Relaxed structures from a DFT study of atomic H adsorbed on Si-terminated tetragonal MoSi2(112) precovered with 7.3 O per nm²

They can include metastable forms and reference structures, such as a clean host or a free molecule. Learned potentials proposed many of the starting structures, and made any amorphous part.

A slab (Mo24O9Si60), relaxed in rev-vdW-DF2 with the first 48 atoms held:
93
Lattice="12.8556 0 0 -3.222 9.6417 0 0 0 25" pbc="T T F"
Si 3.178 3.18 6
Si 9.606 3.18 6
Si -0.039 6.394 6
Si 6.389 6.394 6
Si 3.172 9.608 6
Si 9.6 9.608 6
Si 5.609 2.397 6.673
Si 12.036 2.397 6.673
Si 2.392 5.611 6.673
Si 8.82 5.611 6.673
Si -0.825 8.825 6.673
Si 5.603 8.825 6.673
Mo 1.581 1.583 7.321
Mo 8.009 1.583 7.321
Mo 4.793 4.797 7.321
Mo 11.22 4.797 7.321
Mo 1.576 8.011 7.321
Mo 8.004 8.011 7.321
Si 3.982 0.769 7.968
Si 10.41 0.769 7.968
Si 0.765 3.983 7.968
Si 7.193 3.983 7.968
Si 3.977 7.197 7.968
Si 10.404 7.197 7.968
Si 3.196 3.199 8.641
Si 9.624 3.199 8.641
Si -0.02 6.413 8.641
Si 6.407 6.413 8.641
Si 3.191 9.627 8.641
Si 9.619 9.627 8.641
Mo 5.597 2.385 9.289
Mo 12.024 2.385 9.289
Mo 2.38 5.599 9.289
Mo 8.808 5.599 9.289
Mo -0.836 8.813 9.289
Mo 5.591 8.813 9.289
Si 1.57 1.571 9.937
Si 7.997 1.571 9.937
Si 4.781 4.785 9.937
Si 11.209 4.785 9.937
Si 1.564 7.999 9.937
Si 7.992 7.999 9.937
Si 4 0.787 10.609
Si 10.428 0.787 10.609
Si 0.784 4.001 10.609
Si 7.212 4.001 10.609
Si 3.995 7.215 10.609
Si 10.423 7.215 10.609
Mo -0.023 6.383 11.202
Mo 3.183 9.617 11.238
Mo 3.201 3.202 11.306
Mo 9.62 3.187 11.296
Mo 6.374 6.422 11.256
Mo 9.617 9.631 11.29
Si 5.641 2.38 11.943
Si 12.058 2.351 11.895
Si 2.357 5.614 11.874
Si 5.547 8.803 11.913
Si 8.778 5.636 11.966
Si -0.806 8.762 12.038
Si 8.044 8.046 12.54
Si 1.639 8.05 12.5
Si 1.641 1.598 12.588
Si 8.028 1.644 12.604
Si -1.565 4.854 12.578
Si 4.797 4.867 12.598
Mo 4.042 0.766 13.144
Mo 10.422 7.193 13.093
Mo 10.369 0.761 13.18
Mo 0.823 3.948 13.161
Mo 7.201 4.054 13.163
Mo 3.953 7.236 13.235
Si 9.826 3.097 13.835
Si 3.155 3.139 13.937
Si 2.223 5.701 14.321
Si -2.971 9.257 14.286
Si -0.791 2.498 14.396
Si 6.854 6.097 14.448
Si 5.613 8.908 14.438
Si 5.489 2.83 14.479
Si 5.867 0.352 14.616
O 11.942 0.784 14.752
O 8.985 4.173 14.813
O 5.643 7.21 14.824
Si -0.411 8.894 14.761
O 3.909 8.92 14.828
O 0.591 5.652 14.9
Si 9.541 5.841 14.989
Si -0.859 6.575 14.956
O 1.44 0.057 15.371
O 6.108 1.662 15.605
O 8.054 6.415 15.56
O 10.882 5.856 16.034

A slab (Mo24O9Si60), relaxed in rev-vdW-DF2 with the first 48 atoms held:
93
Lattice="12.8556 0 0 -3.222 9.6417 0 0 0 25" pbc="T T F"
Si 3.178 3.18 6
Si 9.606 3.18 6
Si -0.039 6.394 6
Si 6.389 6.394 6
Si 3.172 9.608 6
Si 9.6 9.608 6
Si 5.609 2.397 6.673
Si 12.036 2.397 6.673
Si 2.392 5.611 6.673
Si 8.82 5.611 6.673
Si -0.825 8.825 6.673
Si 5.603 8.825 6.673
Mo 1.581 1.583 7.321
Mo 8.009 1.583 7.321
Mo 4.793 4.797 7.321
Mo 11.22 4.797 7.321
Mo 1.576 8.011 7.321
Mo 8.004 8.011 7.321
Si 3.982 0.769 7.968
Si 10.41 0.769 7.968
Si 0.765 3.983 7.968
Si 7.193 3.983 7.968
Si 3.977 7.197 7.968
Si 10.404 7.197 7.968
Si 3.196 3.199 8.641
Si 9.624 3.199 8.641
Si -0.02 6.413 8.641
Si 6.407 6.413 8.641
Si 3.191 9.627 8.641
Si 9.619 9.627 8.641
Mo 5.597 2.385 9.289
Mo 12.024 2.385 9.289
Mo 2.38 5.599 9.289
Mo 8.808 5.599 9.289
Mo -0.836 8.813 9.289
Mo 5.591 8.813 9.289
Si 1.57 1.571 9.937
Si 7.997 1.571 9.937
Si 4.781 4.785 9.937
Si 11.209 4.785 9.937
Si 1.564 7.999 9.937
Si 7.992 7.999 9.937
Si 4 0.787 10.609
Si 10.428 0.787 10.609
Si 0.784 4.001 10.609
Si 7.212 4.001 10.609
Si 3.995 7.215 10.609
Si 10.423 7.215 10.609
Mo -0.019 6.406 11.198
Mo 6.387 6.393 11.209
Mo 12.848 0.006 11.316
Mo 9.605 3.196 11.319
Mo 3.209 9.604 11.311
Mo 3.188 3.2 11.356
Si 5.605 2.376 11.899
Si 11.998 2.429 11.907
Si 2.332 5.63 11.933
Si 5.64 8.744 11.91
Si -0.782 8.793 11.865
Si 8.752 5.652 11.998
Si 1.645 8.024 12.547
Si 8.073 1.604 12.623
Si -1.621 4.875 12.554
Si 4.839 4.882 12.583
Si 8.097 8.018 12.555
Si 1.588 1.62 12.697
Mo 7.151 3.985 13.138
Mo -2.326 7.253 13.115
Mo 4.002 0.713 13.193
Mo 10.424 0.713 13.189
Mo 0.68 4.087 13.169
Mo 4.009 7.179 13.209
Si 3.214 3.156 13.84
Si 6.318 0.144 13.895
Si 12.714 0.16 13.926
Si 9.49 3.544 13.949
Si -0.679 8.672 14.326
Si 5.816 8.724 14.435
Si -0.662 2.417 14.451
Si 6.008 2.382 14.537
Si 2.236 5.852 14.467
Si 7.107 5.834 14.699
Si -0.431 5.926 14.711
O 10.482 2.354 14.777
O 4.111 8.762 14.826
O 4.298 2.363 14.88
O 2.349 4.16 14.875
Si 9.854 5.687 14.932
O 6 7.091 14.905
O -2.365 8.791 14.851
O 1.01 6.425 15.472
O 8.402 6.136 15.702
O -1.614 5.638 15.902

A slab (Mo24O9Si60), relaxed in rev-vdW-DF2 with the first 48 atoms held:
93
Lattice="12.8556 0 0 -3.222 9.6417 0 0 0 25" pbc="T T F"
Si 3.178 3.18 6
Si 9.606 3.18 6
Si -0.039 6.394 6
Si 6.389 6.394 6
Si 3.172 9.608 6
Si 9.6 9.608 6
Si 5.609 2.397 6.673
Si 12.036 2.397 6.673
Si 2.392 5.611 6.673
Si 8.82 5.611 6.673
Si -0.825 8.825 6.673
Si 5.603 8.825 6.673
Mo 1.581 1.583 7.321
Mo 8.009 1.583 7.321
Mo 4.793 4.797 7.321
Mo 11.22 4.797 7.321
Mo 1.576 8.011 7.321
Mo 8.004 8.011 7.321
Si 3.982 0.769 7.968
Si 10.41 0.769 7.968
Si 0.765 3.983 7.968
Si 7.193 3.983 7.968
Si 3.977 7.197 7.968
Si 10.404 7.197 7.968
Si 3.196 3.199 8.641
Si 9.624 3.199 8.641
Si -0.02 6.413 8.641
Si 6.407 6.413 8.641
Si 3.191 9.627 8.641
Si 9.619 9.627 8.641
Mo 5.597 2.385 9.289
Mo 12.024 2.385 9.289
Mo 2.38 5.599 9.289
Mo 8.808 5.599 9.289
Mo -0.836 8.813 9.289
Mo 5.591 8.813 9.289
Si 1.57 1.571 9.937
Si 7.997 1.571 9.937
Si 4.781 4.785 9.937
Si 11.209 4.785 9.937
Si 1.564 7.999 9.937
Si 7.992 7.999 9.937
Si 4 0.787 10.609
Si 10.428 0.787 10.609
Si 0.784 4.001 10.609
Si 7.212 4.001 10.609
Si 3.995 7.215 10.609
Si 10.423 7.215 10.609
Mo -0.03 6.403 11.221
Mo 6.389 6.394 11.215
Mo 3.2 3.188 11.285
Mo 9.617 3.198 11.31
Mo 3.182 9.611 11.293
Mo 9.623 9.635 11.284
Si 5.602 2.385 11.909
Si 12.017 2.371 11.91
Si 2.336 5.611 11.933
Si -0.807 8.826 11.898
Si 5.607 8.753 11.907
Si 8.754 5.629 11.981
Si 8.038 8.009 12.462
Si 1.637 1.639 12.573
Si 4.833 4.84 12.613
Si -1.597 4.853 12.574
Si 1.649 8.023 12.567
Si 8.052 1.625 12.676
Mo 7.189 3.969 13.139
Mo 10.419 0.713 13.153
Mo 3.996 0.761 13.239
Mo 0.721 3.993 13.201
Mo 3.991 7.175 13.219
Mo -2.378 7.304 13.168
Si 3.388 3.112 13.847
Si 6.362 0.284 13.853
Si 9.582 3.544 13.924
Si 9.315 9.376 14.064
Si -0.833 8.495 14.43
Si 5.798 8.764 14.43
Si -0.606 2.295 14.453
Si 2.249 5.792 14.492
Si 5.652 2.568 14.555
Si 7.074 5.851 14.685
O 10.565 2.355 14.781
O 2.368 4.079 14.828
Si -0.409 5.657 14.794
O 4.085 8.827 14.794
O 5.967 7.115 14.884
Si 9.826 5.746 14.968
O 0.103 0.957 15.2
O 0.032 9.603 15.15
O 0.981 6.319 15.499
O 8.348 6.093 15.737
O -1.65 5.515 15.935

A slab (HMo24O9Si60), relaxed in rev-vdW-DF2 with the first 48 atoms held:
94
Lattice="12.8556 0 0 -3.222 9.6417 0 0 0 22.5" pbc="T T F"
Si 3.178 3.18 6
Si 9.606 3.18 6
Si -0.039 6.394 6
Si 6.389 6.394 6
Si 3.172 9.608 6
Si 9.6 9.608 6
Si 5.609 2.397 6.673
Si 12.036 2.397 6.673
Si 2.392 5.611 6.673
Si 8.82 5.611 6.673
Si -0.825 8.825 6.673
Si 5.603 8.825 6.673
Mo 1.581 1.583 7.321
Mo 8.009 1.583 7.321
Mo 4.793 4.797 7.321
Mo 11.22 4.797 7.321
Mo 1.576 8.011 7.321
Mo 8.004 8.011 7.321
Si 3.982 0.769 7.968
Si 10.41 0.769 7.968
Si 0.765 3.983 7.968
Si 7.193 3.983 7.968
Si 3.977 7.197 7.968
Si 10.404 7.197 7.968
Si 3.196 3.199 8.641
Si 9.624 3.199 8.641
Si -0.02 6.413 8.641
Si 6.407 6.413 8.641
Si 3.191 9.627 8.641
Si 9.619 9.627 8.641
Mo 5.597 2.385 9.289
Mo 12.024 2.385 9.289
Mo 2.38 5.599 9.289
Mo 8.808 5.599 9.289
Mo -0.836 8.813 9.289
Mo 5.591 8.813 9.289
Si 1.57 1.571 9.937
Si 7.997 1.571 9.937
Si 4.781 4.785 9.937
Si 11.209 4.785 9.937
Si 1.564 7.999 9.937
Si 7.992 7.999 9.937
Si 4 0.787 10.609
Si 10.428 0.787 10.609
Si 0.784 4.001 10.609
Si 7.212 4.001 10.609
Si 3.995 7.215 10.609
Si 10.423 7.215 10.609
Mo -0.014 6.384 11.213
Mo 3.182 9.617 11.243
Mo 12.811 0 11.251
Mo 3.219 3.191 11.28
Mo 9.629 3.183 11.275
Mo 6.381 6.44 11.261
Si 12.017 2.371 11.875
Si 2.383 5.556 11.875
Si 8.801 5.641 11.955
Si -0.788 8.737 11.988
Si 5.536 8.805 12.023
Si 5.596 2.366 12.068
Si 1.589 1.568 12.523
Si 4.832 4.893 12.519
Si 1.607 8.064 12.529
Si 8.044 1.661 12.607
Si 8.046 8.04 12.566
Si -1.507 4.903 12.656
Mo 10.41 7.237 13.07
Mo 3.951 0.755 13.154
Mo 0.834 3.891 13.166
Mo 7.212 4.055 13.171
Mo 3.898 7.21 13.21
Mo 10.412 0.773 13.276
Si 10.049 3.181 13.802
Si 9.597 9.554 13.838
Si 3.013 2.942 14.099
Si 1.899 5.922 14.285
Si 6.804 6.08 14.432
Si 5.515 8.845 14.537
Si -0.543 2.237 14.561
Si -0.977 9.125 14.601
Si 5.78 0.393 14.68
Si 5.665 2.961 14.707
O 9.075 4.175 14.773
O 5.577 7.161 14.833
O 3.84 8.944 14.815
Si 9.496 5.859 14.979
Si -1.031 6.815 15.094
O 4.181 3.594 15.169
O 0.538 6.267 15.233
O 9.768 0.148 15.283
O 8.008 6.41 15.527
O 6.158 1.664 15.68
H -0.666 2.168 16.061
O 10.748 5.997 16.11

A slab (HMo24O9Si60), relaxed in rev-vdW-DF2 with the first 48 atoms held:
94
Lattice="12.8556 0 0 -3.222 9.6417 0 0 0 22.5" pbc="T T F"
Si 3.178 3.18 6
Si 9.606 3.18 6
Si -0.039 6.394 6
Si 6.389 6.394 6
Si 3.172 9.608 6
Si 9.6 9.608 6
Si 5.609 2.397 6.673
Si 12.036 2.397 6.673
Si 2.392 5.611 6.673
Si 8.82 5.611 6.673
Si -0.825 8.825 6.673
Si 5.603 8.825 6.673
Mo 1.581 1.583 7.321
Mo 8.009 1.583 7.321
Mo 4.793 4.797 7.321
Mo 11.22 4.797 7.321
Mo 1.576 8.011 7.321
Mo 8.004 8.011 7.321
Si 3.982 0.769 7.968
Si 10.41 0.769 7.968
Si 0.765 3.983 7.968
Si 7.193 3.983 7.968
Si 3.977 7.197 7.968
Si 10.404 7.197 7.968
Si 3.196 3.199 8.641
Si 9.624 3.199 8.641
Si -0.02 6.413 8.641
Si 6.407 6.413 8.641
Si 3.191 9.627 8.641
Si 9.619 9.627 8.641
Mo 5.597 2.385 9.289
Mo 12.024 2.385 9.289
Mo 2.38 5.599 9.289
Mo 8.808 5.599 9.289
Mo -0.836 8.813 9.289
Mo 5.591 8.813 9.289
Si 1.57 1.571 9.937
Si 7.997 1.571 9.937
Si 4.781 4.785 9.937
Si 11.209 4.785 9.937
Si 1.564 7.999 9.937
Si 7.992 7.999 9.937
Si 4 0.787 10.609
Si 10.428 0.787 10.609
Si 0.784 4.001 10.609
Si 7.212 4.001 10.609
Si 3.995 7.215 10.609
Si 10.423 7.215 10.609
Mo -0.014 6.372 11.203
Mo 3.172 9.615 11.245
Mo 3.206 3.202 11.297
Mo 9.625 3.188 11.305
Mo 6.393 6.439 11.276
Mo 9.6 9.636 11.285
Si 12.039 2.381 11.898
Si 2.382 5.585 11.862
Si -0.792 8.736 11.92
Si 5.539 8.819 11.913
Si 8.803 5.627 11.95
Si 5.576 2.372 12.065
Si 1.612 1.572 12.542
Si 4.827 4.902 12.537
Si 1.615 8.046 12.54
Si 8.019 1.653 12.593
Si -1.54 4.866 12.59
Si 8.031 8.03 12.589
Mo 3.946 0.725 13.147
Mo 10.425 7.197 13.096
Mo 10.379 0.77 13.194
Mo 0.874 3.927 13.187
Mo 7.195 4.062 13.18
Mo 3.95 7.245 13.231
Si 9.838 3.094 13.846
Si -3.07 9.424 13.823
Si 3.058 2.904 14.084
Si 2.113 5.835 14.278
Si -0.759 2.559 14.436
Si 6.831 6.168 14.358
Si 5.582 8.953 14.444
Si 5.815 0.419 14.622
Si -0.795 8.995 14.745
O 12.031 0.835 14.77
Si 5.695 3.004 14.76
O 8.974 4.174 14.805
O 5.604 7.243 14.808
O 3.876 8.969 14.782
O 0.562 5.796 15.013
Si 9.483 5.838 14.983
Si -0.931 6.578 14.966
O 4.184 3.561 15.206
O 8.007 6.43 15.524
O 6.184 1.662 15.668
O 10.812 5.868 16.04
H -1.423 9.413 16.058

A slab (HMo24O9Si60), relaxed in rev-vdW-DF2 with the first 48 atoms held:
94
Lattice="12.8556 0 0 -3.222 9.6417 0 0 0 22.5" pbc="T T F"
Si 3.178 3.18 6
Si 9.606 3.18 6
Si -0.039 6.394 6
Si 6.389 6.394 6
Si 3.172 9.608 6
Si 9.6 9.608 6
Si 5.609 2.397 6.673
Si 12.036 2.397 6.673
Si 2.392 5.611 6.673
Si 8.82 5.611 6.673
Si -0.825 8.825 6.673
Si 5.603 8.825 6.673
Mo 1.581 1.583 7.321
Mo 8.009 1.583 7.321
Mo 4.793 4.797 7.321
Mo 11.22 4.797 7.321
Mo 1.576 8.011 7.321
Mo 8.004 8.011 7.321
Si 3.982 0.769 7.968
Si 10.41 0.769 7.968
Si 0.765 3.983 7.968
Si 7.193 3.983 7.968
Si 3.977 7.197 7.968
Si 10.404 7.197 7.968
Si 3.196 3.199 8.641
Si 9.624 3.199 8.641
Si -0.02 6.413 8.641
Si 6.407 6.413 8.641
Si 3.191 9.627 8.641
Si 9.619 9.627 8.641
Mo 5.597 2.385 9.289
Mo 12.024 2.385 9.289
Mo 2.38 5.599 9.289
Mo 8.808 5.599 9.289
Mo -0.836 8.813 9.289
Mo 5.591 8.813 9.289
Si 1.57 1.571 9.937
Si 7.997 1.571 9.937
Si 4.781 4.785 9.937
Si 11.209 4.785 9.937
Si 1.564 7.999 9.937
Si 7.992 7.999 9.937
Si 4 0.787 10.609
Si 10.428 0.787 10.609
Si 0.784 4.001 10.609
Si 7.212 4.001 10.609
Si 3.995 7.215 10.609
Si 10.423 7.215 10.609
Mo -0.008 6.398 11.21
Mo 6.377 6.411 11.195
Mo 3.183 9.608 11.247
Mo 3.196 3.204 11.28
Mo 9.625 3.185 11.287
Mo 9.591 9.637 11.269
Si 2.397 5.569 11.88
Si 5.565 2.375 12.012
Si 11.971 2.42 12.005
Si 5.574 8.794 11.951
Si 8.8 5.566 12.079
Si -0.818 8.745 12.063
Si 1.605 1.615 12.444
Si 8.016 7.976 12.427
Si 8.006 1.603 12.516
Si -1.522 4.859 12.544
Si 4.829 4.919 12.533
Si 1.634 8.077 12.53
Mo 7.151 3.982 13.116
Mo 10.42 7.199 13.115
Mo 3.975 0.777 13.151
Mo 10.437 0.793 13.249
Mo 0.851 3.933 13.211
Mo 3.984 7.234 13.208
Si 9.316 9.205 14.001
Si 3.008 2.927 14.136
Si 9.302 3.052 14.09
Si 2.023 6.008 14.273
Si 5.75 8.862 14.506
Si 5.926 0.305 14.551
Si -0.391 2.111 14.601
Si 7.027 5.881 14.63
Si 5.645 2.865 14.671
O 5.881 7.146 14.798
O 4.005 8.867 14.787
Si -0.837 9.417 14.758
O 0.754 0.533 15.017
O 0.619 6.373 15.119
Si -0.921 7.082 15.117
O 4.193 3.518 15.22
O 10.018 4.14 15.156
Si 9.817 5.814 15.175
O 6.218 1.564 15.601
O 8.243 6.173 15.707
H -0.675 2.421 16.041
O -1.877 6.346 16.281

A slab (HMo24O9Si60), relaxed in rev-vdW-DF2 with the first 48 atoms held:
94
Lattice="12.8556 0 0 -3.222 9.6417 0 0 0 22.5" pbc="T T F"
Si 3.178 3.18 6
Si 9.606 3.18 6
Si -0.039 6.394 6
Si 6.389 6.394 6
Si 3.172 9.608 6
Si 9.6 9.608 6
Si 5.609 2.397 6.673
Si 12.036 2.397 6.673
Si 2.392 5.611 6.673
Si 8.82 5.611 6.673
Si -0.825 8.825 6.673
Si 5.603 8.825 6.673
Mo 1.581 1.583 7.321
Mo 8.009 1.583 7.321
Mo 4.793 4.797 7.321
Mo 11.22 4.797 7.321
Mo 1.576 8.011 7.321
Mo 8.004 8.011 7.321
Si 3.982 0.769 7.968
Si 10.41 0.769 7.968
Si 0.765 3.983 7.968
Si 7.193 3.983 7.968
Si 3.977 7.197 7.968
Si 10.404 7.197 7.968
Si 3.196 3.199 8.641
Si 9.624 3.199 8.641
Si -0.02 6.413 8.641
Si 6.407 6.413 8.641
Si 3.191 9.627 8.641
Si 9.619 9.627 8.641
Mo 5.597 2.385 9.289
Mo 12.024 2.385 9.289
Mo 2.38 5.599 9.289
Mo 8.808 5.599 9.289
Mo -0.836 8.813 9.289
Mo 5.591 8.813 9.289
Si 1.57 1.571 9.937
Si 7.997 1.571 9.937
Si 4.781 4.785 9.937
Si 11.209 4.785 9.937
Si 1.564 7.999 9.937
Si 7.992 7.999 9.937
Si 4 0.787 10.609
Si 10.428 0.787 10.609
Si 0.784 4.001 10.609
Si 7.212 4.001 10.609
Si 3.995 7.215 10.609
Si 10.423 7.215 10.609
Mo -0.017 6.381 11.21
Mo 6.378 6.424 11.23
Mo 3.178 9.621 11.246
Mo 3.209 3.2 11.282
Mo 9.626 3.177 11.278
Mo 9.598 9.636 11.265
Si 12.048 2.363 11.889
Si 2.383 5.575 11.878
Si 5.553 8.808 11.941
Si 8.785 5.618 11.95
Si -0.818 8.745 12.041
Si 5.583 2.386 12.051
Si 1.607 1.596 12.49
Si 4.831 4.909 12.522
Si 8.02 7.998 12.484
Si 1.62 8.067 12.529
Si 8.038 1.659 12.61
Si -1.543 4.845 12.646
Mo 10.396 7.188 13.063
Mo 3.97 0.761 13.166
Mo 10.452 0.76 13.228
Mo 0.841 3.925 13.184
Mo 7.188 4.064 13.182
Mo 3.954 7.248 13.22
Si 9.891 3.155 13.795
Si 9.426 9.297 14.012
Si 2.978 2.9 14.14
Si 2.037 5.909 14.284
Si -0.73 2.448 14.533
Si 6.794 6.062 14.496
Si 5.656 8.959 14.491
Si 5.847 0.383 14.631
Si 5.619 2.917 14.682
Si -0.823 9.094 14.7
O 8.985 4.179 14.786
O 5.627 7.23 14.796
O 3.93 8.964 14.777
Si 9.488 5.865 14.987
O 0.519 5.988 15.037
Si -1.003 6.75 15.035
O 0.93 0.251 15.122
O 4.156 3.563 15.196
O 8 6.4 15.582
O 6.184 1.644 15.66
H -0.746 2.38 16.035
O 10.777 5.948 16.081

A slab (HMo24O9Si60), relaxed in rev-vdW-DF2 with the first 48 atoms held:
94
Lattice="12.8556 0 0 -3.222 9.6417 0 0 0 22.5" pbc="T T F"
Si 3.178 3.18 6
Si 9.606 3.18 6
Si -0.039 6.394 6
Si 6.389 6.394 6
Si 3.172 9.608 6
Si 9.6 9.608 6
Si 5.609 2.397 6.673
Si 12.036 2.397 6.673
Si 2.392 5.611 6.673
Si 8.82 5.611 6.673
Si -0.825 8.825 6.673
Si 5.603 8.825 6.673
Mo 1.581 1.583 7.321
Mo 8.009 1.583 7.321
Mo 4.793 4.797 7.321
Mo 11.22 4.797 7.321
Mo 1.576 8.011 7.321
Mo 8.004 8.011 7.321
Si 3.982 0.769 7.968
Si 10.41 0.769 7.968
Si 0.765 3.983 7.968
Si 7.193 3.983 7.968
Si 3.977 7.197 7.968
Si 10.404 7.197 7.968
Si 3.196 3.199 8.641
Si 9.624 3.199 8.641
Si -0.02 6.413 8.641
Si 6.407 6.413 8.641
Si 3.191 9.627 8.641
Si 9.619 9.627 8.641
Mo 5.597 2.385 9.289
Mo 12.024 2.385 9.289
Mo 2.38 5.599 9.289
Mo 8.808 5.599 9.289
Mo -0.836 8.813 9.289
Mo 5.591 8.813 9.289
Si 1.57 1.571 9.937
Si 7.997 1.571 9.937
Si 4.781 4.785 9.937
Si 11.209 4.785 9.937
Si 1.564 7.999 9.937
Si 7.992 7.999 9.937
Si 4 0.787 10.609
Si 10.428 0.787 10.609
Si 0.784 4.001 10.609
Si 7.212 4.001 10.609
Si 3.995 7.215 10.609
Si 10.423 7.215 10.609
Mo -0.016 6.373 11.228
Mo 3.217 3.202 11.273
Mo 9.629 3.169 11.31
Mo 6.375 6.429 11.252
Mo 3.179 9.626 11.253
Mo 9.579 9.639 11.299
Si 12.064 2.357 11.86
Si 2.397 5.578 11.86
Si 8.792 5.599 11.948
Si 5.544 8.793 11.92
Si 5.568 2.4 12.044
Si -0.811 8.734 12.067
Si 1.625 1.602 12.487
Si 4.802 4.912 12.535
Si 8.003 7.965 12.482
Si 1.604 8.072 12.53
Si 7.989 1.641 12.577
Si -1.56 4.864 12.689
Mo 10.382 7.181 13.065
Mo 3.967 0.773 13.161
Mo 0.888 3.929 13.159
Mo 7.178 4.069 13.19
Mo 3.909 7.251 13.215
Mo 10.422 0.757 13.307
Si 9.598 3.061 13.833
Si 9.504 9.277 13.948
Si 3.001 2.936 14.093
Si -0.891 2.799 14.268
Si 1.875 5.978 14.273
Si 6.781 6.133 14.411
Si 5.55 8.929 14.405
Si 5.809 0.401 14.641
Si 5.617 2.942 14.702
H 11.284 0.095 14.768
O 5.585 7.245 14.821
O 3.87 8.96 14.8
Si -0.81 9.248 14.795
O 8.957 4.223 14.858
Si 9.47 5.915 14.996
O 0.891 0.367 15.06
Si -1.041 6.911 15.106
O 4.145 3.576 15.196
O 0.533 6.341 15.231
O 7.966 6.464 15.527
O 6.161 1.655 15.674
O 10.723 6.082 16.122

A slab (HMo24O9Si60), relaxed in rev-vdW-DF2 with the first 48 atoms held:
94
Lattice="12.8556 0 0 -3.222 9.6417 0 0 0 22.5" pbc="T T F"
Si 3.178 3.18 6
Si 9.606 3.18 6
Si -0.039 6.394 6
Si 6.389 6.394 6
Si 3.172 9.608 6
Si 9.6 9.608 6
Si 5.609 2.397 6.673
Si 12.036 2.397 6.673
Si 2.392 5.611 6.673
Si 8.82 5.611 6.673
Si -0.825 8.825 6.673
Si 5.603 8.825 6.673
Mo 1.581 1.583 7.321
Mo 8.009 1.583 7.321
Mo 4.793 4.797 7.321
Mo 11.22 4.797 7.321
Mo 1.576 8.011 7.321
Mo 8.004 8.011 7.321
Si 3.982 0.769 7.968
Si 10.41 0.769 7.968
Si 0.765 3.983 7.968
Si 7.193 3.983 7.968
Si 3.977 7.197 7.968
Si 10.404 7.197 7.968
Si 3.196 3.199 8.641
Si 9.624 3.199 8.641
Si -0.02 6.413 8.641
Si 6.407 6.413 8.641
Si 3.191 9.627 8.641
Si 9.619 9.627 8.641
Mo 5.597 2.385 9.289
Mo 12.024 2.385 9.289
Mo 2.38 5.599 9.289
Mo 8.808 5.599 9.289
Mo -0.836 8.813 9.289
Mo 5.591 8.813 9.289
Si 1.57 1.571 9.937
Si 7.997 1.571 9.937
Si 4.781 4.785 9.937
Si 11.209 4.785 9.937
Si 1.564 7.999 9.937
Si 7.992 7.999 9.937
Si 4 0.787 10.609
Si 10.428 0.787 10.609
Si 0.784 4.001 10.609
Si 7.212 4.001 10.609
Si 3.995 7.215 10.609
Si 10.423 7.215 10.609
Mo 9.631 3.164 11.216
Mo -0.034 6.406 11.234
Mo 3.178 3.225 11.28
Mo 6.386 6.409 11.291
Mo 3.193 9.625 11.3
Mo 9.63 9.627 11.286
Si 12.03 2.355 11.866
Si 8.879 5.523 11.922
Si 2.32 5.599 11.921
Si 5.591 8.798 11.892
Si 5.585 2.427 11.958
Si -0.847 8.818 12.034
Si 1.598 1.689 12.541
Si -1.595 4.845 12.533
Si 8.12 1.66 12.591
Si 4.815 4.822 12.594
Si 8.024 7.978 12.568
Si 1.571 8.073 12.579
Mo 7.222 4.006 13.115
Mo 10.414 7.181 13.125
Mo 10.501 0.668 13.188
Mo 3.982 0.848 13.171
Mo 0.701 4.025 13.224
Mo 3.921 7.209 13.207
Si 3.336 9.525 13.805
Si 6.565 6.266 13.863
Si 9.464 9.343 14.083
Si 11.583 2.688 14.293
Si 3.576 2.944 14.345
Si 2.341 5.712 14.437
Si 5.645 8.963 14.416
Si 8.743 6.045 14.601
Si -0.638 6.824 14.651
Si -0.782 9.376 14.704
O 5.753 0.973 14.796
O 2.356 4.009 14.822
O 0.639 5.733 14.791
O 5.517 7.261 14.804
Si 6.223 2.64 14.982
Si 8.63 3.309 14.961
O 0.96 0.359 15.19
O 10.225 3.059 15.292
O 4.752 3.221 15.515
O -0.264 8.079 15.675
O 7.553 2.626 16.059
H 8.693 5.797 16.096
